Relaxed surfaces of Y2TeO2 (I4/mmm)

Miller indices refer to the conventional cell with roughly a = 3.9 Å, c = 12.5 Å. A slab's termination, or an adsorbate's site, needn't be the most stable one. Unless it was free, the lattice is the bulk crystal's, which may come from another functional.

A (103) slab (10 O, 5 Te and 10 Y atoms), relaxed in r2SCAN:
25
Lattice="3.9238 0 0 -1.9619 8.572 0 0 0 28.1371" pbc="T T F"
O 1.962 2.171 7.683
Te 1.962 5.945 8.317
Y 0 2.942 8.384
Y 1.962 0.058 8.456
O 0 0.875 9.113
O 0 8.175 10.584
Y 0 6.003 11.144
Te 1.962 3.19 11.177
Y 0 0.358 11.319
O 1.962 6.794 11.935
O 0 5.443 13.345
Te 1.962 0.49 14.069
Y 0 3.331 14.055
Y 1.962 6.22 14.082
O 1.962 4.108 14.792
O 0 2.758 16.202
Y 0 0.621 16.819
Y 1.962 3.549 16.993
Te 0 6.362 16.96
O 1.962 1.376 17.553
O 0 0.105 19.024
Y 1.962 0.922 19.681
Te 0 3.606 19.82
Y 1.962 6.609 19.753
O 0 7.38 20.454

A (001) slab (8 O, 4 Te and 8 Y atoms), relaxed in r2SCAN:
20
Lattice="5.5491 0 0 0 5.5491 0 0 0 27.7642" pbc="T T F"
Te 0 0 7.846
Y 2.775 0 9.694
Y 0 2.775 9.694
O 1.418 1.418 10.769
O 4.131 1.418 10.769
O 1.418 4.131 10.769
O 4.131 4.131 10.769
Y 0 0 11.774
Y 2.775 2.775 11.915
Te 2.775 0 13.882
Te 0 2.775 13.882
Y 0 0 15.849
Y 2.775 2.775 15.991
O 1.356 1.356 16.995
O 4.193 1.356 16.995
O 1.356 4.193 16.995
O 4.193 4.193 16.995
Y 2.775 0 18.07
Y 0 2.775 18.07
Te 2.775 2.775 19.919

A (101) slab (16 O, 8 Te and 16 Y atoms), relaxed in r2SCAN with the first 18 atoms held:
40
Lattice="6.8218 0 0 2.2569 7.516 0 0 0 30.2708" pbc="T T F"
O 2.282 1.363 12.328
O 3.411 5.121 12.328
Y 3.834 2.946 12.653
Y 4.962 6.704 12.653
Y 0.731 1.829 13.875
Y 1.86 5.587 13.875
O 2.282 3.411 14.2
O 3.411 7.169 14.2
Te 4.565 0.678 15.135
Te 5.693 4.436 15.135
O 1.154 1.702 16.071
O 2.282 5.46 16.071
Y 2.705 3.284 16.396
Y 3.834 7.042 16.396
Y 6.424 2.168 17.618
Y 7.553 5.926 17.618
O 1.154 3.75 17.942
O 2.282 7.508 17.942
Te 8.894 7.496 7.886
O 3.335 1.062 8.619
O 4.646 4.704 8.56
Y 5.979 6.458 8.825
Y 4.867 2.542 8.959
Y 1.822 1.439 10.127
Y 3.076 5.259 10.063
O 3.385 3.074 10.452
O 4.583 6.812 10.477
Te 6.964 4.115 10.941
Te 5.648 0.435 11.616
Te 4.611 4.679 18.655
Te 3.294 0.998 19.33
O 6.873 2.039 19.819
O 7.932 5.817 19.794
Y 1.615 3.674 20.144
Y 2.617 7.371 20.208
Y 5.391 2.571 21.312
Y 6.536 6.171 21.445
O 5.613 0.409 21.711
O 6.923 4.051 21.652
Te 3.622 5.133 22.385

A (101) slab (24 O, 12 Te and 24 Y atoms), relaxed in r2SCAN with the first 18 atoms held:
60
Lattice="6.8218 0 0 2.2569 7.516 0 0 0 37.7562" pbc="T T F"
O 1.154 1.702 16.071
O 2.282 5.46 16.071
Y 2.705 3.284 16.396
Y 3.834 7.042 16.396
Y 6.424 2.168 17.618
Y 7.553 5.926 17.618
O 1.154 3.75 17.942
O 2.282 7.508 17.942
Te 3.436 1.017 18.878
Te 4.565 4.775 18.878
O 6.847 2.041 19.814
O 7.976 5.799 19.814
Y 1.577 3.623 20.138
Y 2.705 7.381 20.138
Y 5.296 2.507 21.361
Y 6.424 6.265 21.361
O 5.719 0.331 21.685
O 6.847 4.089 21.685
Te 6.614 0.01 7.87
O 4.609 4.724 8.506
O 3.315 1.073 8.577
Y 5.955 6.467 8.78
Y 4.844 2.564 8.904
Y 3.061 5.275 10.023
Y 1.801 1.445 10.086
O 3.37 3.079 10.409
O 4.578 6.828 10.444
Te 6.969 4.123 10.814
Te 5.624 0.441 11.659
O 2.244 1.365 12.314
O 3.418 5.142 12.276
Y 3.785 2.953 12.597
Y 4.965 6.723 12.634
Y 0.731 1.813 13.879
Y 1.89 5.599 13.856
O 2.279 3.42 14.177
O 3.432 7.161 14.213
Te 5.765 4.397 14.854
Te 4.505 0.668 15.322
Te 3.496 5.123 22.434
Te 2.236 1.394 22.902
O 6.826 6.146 23.543
O 5.722 2.371 23.579
Y 6.112 0.192 23.901
Y 7.271 3.978 23.877
Y 5.293 6.584 25.122
Y 4.217 2.839 25.159
O 5.758 4.426 25.443
O 4.583 0.649 25.48
Te 2.378 5.35 26.097
Te 1.033 1.669 26.942
O 4.631 2.712 27.347
O 5.68 6.479 27.313
Y 4.941 0.516 27.733
Y 6.201 4.346 27.671
Y 3.158 3.227 28.852
Y 4.303 6.84 28.976
O 3.393 1.067 29.25
O 4.687 4.718 29.179
Te 8.209 5.781 29.886

A (215) slab (16 O, 8 Te and 16 Y atoms), relaxed in r2SCAN with the first 16 atoms held:
40
Lattice="8.7738 0 0 -4.3869 7.6213 0 0 0 26.2528" pbc="T T F"
Te 3.51 4.04 10.974
O 2.632 0.482 11.333
Y 0.877 1.871 11.428
Y 2.632 7.22 11.955
O 5.264 0.987 12.05
Te 0 5.05 12.409
O 7.896 1.492 12.768
Y 6.142 2.881 12.863
Y 3.51 0.609 13.39
O 1.755 1.997 13.485
Te 5.264 6.06 13.844
O 4.387 2.502 14.203
Y 2.632 3.891 14.298
Y 0 1.619 14.825
O 7.019 3.007 14.92
Te 1.755 7.07 15.279
O 2.493 5.707 7.744
Y 4.059 4.298 7.964
Te 1.787 2.101 8.168
O 5.083 6.035 8.466
Y 3.515 7.525 8.599
Te 6.736 2.875 8.973
Y 0.881 5.251 9.13
O -0.77 6.561 9.198
O 1.776 7.113 9.927
Y 4.351 0.844 9.994
Y -2.583 6.24 10.319
O -0.003 0.005 10.614
O 0.88 3.485 15.638
Y -0.927 4.87 15.934
Y 5.3 2.645 16.259
O 3.488 3.998 16.326
O 6.034 4.55 17.055
Y 4.383 5.86 17.123
Te 2.915 0.614 17.28
Y 1.749 3.585 17.654
O 0.181 5.076 17.787
Te 7.864 1.388 18.085
Y 1.205 6.813 18.289
O 2.772 5.403 18.509

A (217) slab (36 O, 18 Te and 36 Y atoms), relaxed in r2SCAN:
90
Lattice="8.7937 0 0 -1.7508 17.4601 0 0 0 26.5485" pbc="T T F"
Te -0.423 10.374 7.626
Te 0.234 0.093 7.874
O 4.456 3.078 7.945
O 3.543 11.948 7.991
Y 3.194 1.411 8.358
Y 2.456 10.157 8.367
Y 5.601 11.108 8.449
Y 6.488 2.195 8.503
O 4.382 9.343 8.486
O 5.095 0.556 8.654
Te 0.991 3.792 8.969
O 5.443 6.499 9.058
Y 4.214 4.774 9.281
O 4.523 15.351 9.282
Y 3.411 13.573 9.401
Y 7.464 5.904 9.687
O 6.249 4.026 9.78
O 5.532 12.893 9.755
Y 6.579 14.931 9.78
Te 1.833 7.453 10.082
Te 0.97 15.405 10.072
Y 4.998 8.258 10.27
O 6.132 10.277 10.401
O 6.958 1.51 10.521
Y 4.004 17.037 10.491
Y -0.57 9.628 10.832
O 7.098 7.716 10.917
Y 0.266 0.91 10.988
Te 2.472 11.204 11.25
O 6.131 16.499 11.208
Te 3.438 1.81 11.394
O 7.881 5.185 11.705
Y 6.683 3.276 11.841
Y 5.871 12.035 11.791
O 7.036 13.949 11.799
Y 1.179 4.509 12.17
O -0.864 11.387 12.221
Y 0.305 13.32 12.317
O -0.049 2.648 12.37
Te 4.338 5.495 12.445
O -0.013 8.809 12.843
Te 3.665 14.523 12.94
O 0.868 0.071 13.021
Y 7.572 6.959 13.005
Y 6.682 15.683 13.202
Y 2.072 8.121 13.346
O 0.843 6.273 13.527
Y 1.182 16.845 13.543
Te 5.089 9.281 13.608
O -0.027 14.995 13.705
Te 6.167 0.849 14.103
O 1.76 3.696 14.179
Y -0.345 10.484 14.231
O 0.824 12.417 14.328
Y 0.532 1.835 14.379
Y 3.821 3.068 14.707
O 1.718 9.855 14.75
O 2.624 1.159 14.844
Y 2.883 11.769 14.758
Te 7.067 4.534 15.155
O 2.623 7.305 15.341
Te 6.282 12.6 15.299
Y 1.446 5.434 15.561
O 1.656 16.089 15.632
Y 0.53 14.176 15.717
O 3.547 4.834 16.027
Y 4.75 6.767 16.057
O 2.622 13.527 16.148
Y 3.756 15.546 16.278
Te 7.784 8.399 16.477
Te 6.921 16.351 16.467
O 4.256 2.318 16.769
Y 2.175 8.873 16.769
O 3.222 10.911 16.793
Y 3.041 0.44 16.862
Y 5.343 10.231 17.148
Y 6.291 1.57 17.268
O 4.231 8.453 17.267
O 3.311 17.306 17.49
Te 0.721 2.552 17.579
O 5.41 5.788 17.895
Y 4.016 4.149 18.045
Y 3.153 12.696 18.099
O 4.372 14.461 18.063
Y 7.311 4.933 18.19
Y 6.298 13.648 18.182
O 6.049 3.266 18.604
O 5.211 11.857 18.558
Te 1.477 6.252 18.675
Te 0.384 13.431 18.922

A (217) slab (56 O, 28 Te and 56 Y atoms), relaxed in r2SCAN:
140
Lattice="8.7937 0 0 -1.7508 17.4601 0 0 0 32.7977" pbc="T T F"
Te -0.379 10.194 7.635
Te 0.249 0.093 7.82
O 4.47 3.064 7.936
O 3.594 11.847 7.956
Y 3.214 1.382 8.309
Y 2.509 10.071 8.371
Y 5.655 11.02 8.437
Y 6.506 2.175 8.482
O 4.431 9.261 8.505
O 5.116 0.529 8.594
Te 1.008 3.765 8.962
O 5.461 6.454 9.101
O 4.561 15.291 9.193
Y 4.229 4.731 9.302
Y 3.465 13.504 9.334
Y 7.485 5.856 9.703
O 5.584 12.831 9.701
Y 6.62 14.878 9.691
O 6.263 3.983 9.79
Te 0.978 15.268 9.855
Te 1.886 7.391 10.144
Y 5.038 8.215 10.312
O 6.185 10.22 10.406
Y 4.035 16.974 10.409
O 6.973 1.464 10.49
Y 0.281 0.872 10.937
O 7.143 7.66 10.943
Y -0.523 9.565 10.854
O 6.17 16.447 11.124
Te 2.579 11.14 11.258
Te 3.455 1.734 11.351
O 7.902 5.13 11.72
O 7.084 13.912 11.708
Y 6.702 3.215 11.842
Y 5.932 11.998 11.763
Y 1.198 4.457 12.166
O -0.799 11.351 12.197
Y 0.363 13.298 12.223
O -0.025 2.594 12.346
Te 4.357 5.386 12.497
Te 3.607 14.612 12.78
O 0.015 8.79 12.893
O 0.879 0.026 12.972
Y 7.603 6.906 13.026
Y 6.704 15.62 13.11
Y 2.087 8.102 13.372
O 0.884 6.23 13.527
Y 1.204 16.831 13.501
Te 5.169 9.108 13.632
O 0.004 14.966 13.626
Te 6.208 0.789 14.075
O 1.744 3.644 14.19
Y -0.301 10.525 14.249
O 0.889 12.421 14.221
Y 0.541 1.766 14.341
Y 3.819 2.986 14.72
Y 2.967 11.774 14.695
O 1.778 9.873 14.75
O 2.619 1.098 14.859
Te 6.119 12.663 15.02
Te 7.069 4.467 15.225
O 2.619 7.289 15.389
Y 1.42 5.406 15.539
O 1.732 16.035 15.533
Y 0.537 14.134 15.624
Y 4.697 6.645 15.908
O 3.502 4.746 16.042
Y 3.81 15.395 16.03
O 2.632 13.491 16.109
Te 7.903 8.128 16.391
Te 6.979 16.29 16.407
O 3.456 10.927 16.688
O 4.337 2.212 16.756
Y 2.278 9.024 16.768
Y 3.142 0.313 16.89
Y 5.551 10.285 17.174
Y 6.419 1.553 17.259
O 4.356 8.384 17.264
O 3.469 17.129 17.409
Te 0.77 2.492 17.573
Te -0.031 11.755 17.778
O 5.22 5.861 17.938
O 4.31 14.545 18.047
Y 4.02 3.972 18.078
Y 3.121 12.645 18.103
Y 7.298 5.192 18.457
Y 6.389 13.894 18.549
O 6.095 3.315 18.608
O 5.199 11.997 18.577
Te 1.631 6.17 18.722
O 6.084 9.453 19.172
Te 0.919 15.31 19.166
O 6.955 0.728 19.271
Y 4.884 7.587 19.297
Y 4.001 16.317 19.426
Y -0.616 8.798 19.688
Y 0.236 0.053 19.771
O 6.96 6.933 19.826
O 6.073 15.629 19.904
Te 2.482 9.806 20.017
Te 3.482 1.572 20.301
O 7.864 4.364 20.452
Y 6.641 2.502 20.632
Y 5.725 11.121 20.574
O 6.887 13.067 20.601
Y 1.137 3.743 20.955
Y 0.156 12.42 21.035
O -0.063 1.828 21.078
O -0.996 10.507 21.09
Te 4.384 5.225 21.446
Te 3.51 13.278 21.539
O -0.082 7.972 21.674
Y 7.558 6.086 21.861
Y 6.611 14.853 21.944
O -1.055 16.758 21.855
O 0.866 5.495 22.308
Y 2.053 7.445 22.389
O -0.097 14.198 22.392
Y 1.05 16.203 22.486
Te 4.202 17.027 22.654
Te 5.11 9.15 22.943
O 1.576 2.976 23.008
Y 0.354 1.103 23.095
Y -0.532 9.541 23.107
O 0.504 11.588 23.097
Y 3.61 2.227 23.496
Y 2.624 10.915 23.464
O 1.527 9.128 23.605
O 2.378 0.505 23.697
Te 6.831 3.194 23.836
O 2.723 6.429 24.204
Y 1.332 4.784 24.316
O 1.657 15.158 24.292
Y 0.433 13.398 24.361
Y 3.58 14.348 24.427
Y 4.625 5.577 24.489
O 2.494 12.571 24.841
O 3.369 3.894 24.861
Te 7.59 6.866 24.978
Te 6.467 14.225 25.162

A (102) slab (28 O, 14 Te and 28 Y atoms), relaxed in r2SCAN with the first 24 atoms held:
70
Lattice="7.8475 0 0 0 14.7289 0 0 0 26.9216" pbc="T T F"
Y 1.962 9.87 11.546
Y 5.886 9.87 11.546
Y 0 6.996 12.055
Y 3.924 6.996 12.055
O 1.962 0.546 12.631
O 5.886 0.546 12.631
Te 1.962 4.229 12.631
Te 5.886 4.229 12.631
O 1.962 7.911 12.631
O 5.886 7.911 12.631
Y 0 1.461 13.206
Y 3.924 1.461 13.206
Y 1.962 13.315 13.715
Y 5.886 13.315 13.715
O 0 6.865 14.291
O 3.924 6.865 14.291
Te 0 10.548 14.291
Te 3.924 10.548 14.291
O 0 14.23 14.291
O 3.924 14.23 14.291
Y 1.962 7.78 14.867
Y 5.886 7.78 14.867
Y 0 4.906 15.375
Y 3.924 4.906 15.375
O 0.002 10.705 7.604
O 3.923 10.905 7.6
Te 7.847 14.347 7.787
Y 1.885 11.697 8.144
Y 5.963 11.688 8.15
Y 0.009 8.869 8.841
Y 3.915 8.974 8.818
Te 1.988 6.375 9.15
Te 5.884 6.314 9.332
O 1.958 9.883 9.313
O 5.889 9.86 9.303
O 1.97 2.71 9.354
O 5.878 2.712 9.362
Y 0.006 3.556 9.841
Y 3.917 3.549 9.915
Y 1.913 0.753 10.349
Y 5.936 0.756 10.342
Te 3.923 12.862 10.44
O 3.923 1.598 10.94
O 0 1.651 10.989
O 0.002 8.96 11.012
O 3.923 9.006 11.004
Te 7.839 12.491 11.13
Te 1.97 2.285 15.791
O 1.96 5.816 15.909
O 5.887 5.77 15.917
O 1.962 13.125 15.932
O 5.886 13.178 15.981
Te 5.887 1.914 16.481
Y 0.049 14.023 16.573
Y 3.874 14.02 16.58
Y 5.893 11.228 17.006
Y 1.955 11.22 17.08
O 0.004 4.893 17.609
O 3.92 4.916 17.618
Te 3.926 8.462 17.589
O 3.931 12.064 17.559
O 7.839 12.066 17.568
Te 7.822 8.401 17.771
Y 5.894 5.802 18.103
Y 1.953 5.907 18.081
Y 0.076 3.079 18.778
Y 3.847 3.088 18.771
Te 1.963 0.429 19.134
O 5.887 3.871 19.322
O 1.96 4.072 19.318

A (219) slab (20 O, 10 Te and 20 Y atoms), relaxed in r2SCAN:
50
Lattice="8.7738 0 0 -2.6321 10.0595 0 0 0 25.6276" pbc="T T F"
Te 1.88 2.476 7.742
O -1.017 7.452 7.713
Y -0.053 9.468 8.02
Y 0.61 6.2 8.239
O 1.599 8.051 8.19
O 4.55 8.94 8.674
Te 7.036 4.022 8.944
Y 8.023 0.896 9.07
Y 6.094 7.526 9.119
O -1.705 9.491 9.405
O 3.585 0.142 9.814
Y 2.764 8.834 9.907
Y 4.372 2.246 10.06
Te 3.45 5.611 10.101
O 6.16 0.889 10.292
O 0.043 1.48 11.015
Te -0.143 6.815 11.147
Y 0.871 3.545 11.157
Y 1.846 0.166 11.285
O 2.657 2.218 11.473
O 5.249 2.886 12.007
Y 6.144 4.908 12.2
Y 6.982 1.517 12.314
Te 5.287 8.346 12.329
O -0.879 3.554 12.559
O 1.757 4.293 13.068
Y 2.669 6.331 13.314
Te 1.732 9.561 13.299
Y 3.507 2.939 13.428
O 4.402 4.961 13.621
O 6.994 5.629 14.155
Y -0.969 7.682 14.343
Te 1.02 1.033 14.48
Y 0.007 4.303 14.471
O 0.834 6.367 14.612
O 3.492 6.959 15.336
Te 6.201 2.236 15.527
Y 5.28 5.602 15.567
Y 4.255 9.073 15.721
O 6.066 7.705 15.813
O -0.049 8.415 16.222
Y 3.557 0.322 16.508
Y 1.628 6.952 16.557
Te 2.616 3.825 16.683
O 2.469 8.966 16.954
Y 0.268 1.647 17.389
O 5.42 9.856 17.438
Y -1.702 8.439 17.607
O 1.894 0.395 17.915
Te -1.002 5.371 17.886

A (105) slab (24 O, 12 Te and 24 Y atoms), relaxed in r2SCAN:
60
Lattice="7.8475 0 0 -1.9619 11.6217 0 0 0 27.9246" pbc="T T F"
Te 0.006 0.55 7.454
O 5.92 5.038 8.228
O 1.936 5.054 8.172
Y 1.826 2.867 8.46
Y 6.017 2.864 8.471
Y 3.915 5.557 9.034
O 3.92 3.265 9.099
Y 0.022 5.715 9.077
O 0.003 3.512 9.434
Te 1.912 8.595 9.481
Te 5.834 8.147 9.892
O 5.875 1.636 10.295
O 1.956 1.668 10.295
Y -0.049 10.985 10.382
Y 3.952 10.962 10.396
Y 3.918 2.218 11.18
O 1.952 11.618 11.24
Y -0.014 2.195 11.271
O 5.875 11.601 11.331
Te 2.003 5.231 11.672
Te 5.846 4.769 11.994
O -0.018 10.002 12.365
O 3.925 9.979 12.385
Y 3.927 7.741 12.517
Y -0.007 7.764 12.494
Y 1.951 10.546 13.245
Y 5.881 10.533 13.303
O 1.957 8.341 13.425
O 5.885 8.328 13.476
Te 1.968 1.901 13.842
Te 5.879 1.471 14.083
O 0 6.665 14.449
O 3.928 6.652 14.5
Y 0.005 4.461 14.621
Y 3.935 4.448 14.68
Y 5.893 7.229 15.43
Y 1.958 7.253 15.408
O 1.961 5.014 15.539
O 5.904 4.991 15.56
Te 0.039 10.225 15.93
Te 3.883 9.763 16.253
O 0.011 3.393 16.593
Y 0.014 1.177 16.653
Y 3.929 1.154 16.744
O 3.933 3.376 16.684
Y 1.934 4.031 17.529
Y 5.934 4.009 17.543
O 1.973 1.736 17.629
O 5.891 1.704 17.63
Te 0.052 6.846 18.033
Te 3.973 6.398 18.444
O 5.883 11.482 18.491
O 3.928 0.107 18.826
Y 5.863 9.278 18.847
Y 1.971 9.437 18.891
Y 1.831 0.508 19.453
Y 6.021 0.505 19.465
O -0.034 9.955 19.697
O 3.95 9.94 19.753
Te -0.006 2.822 20.47
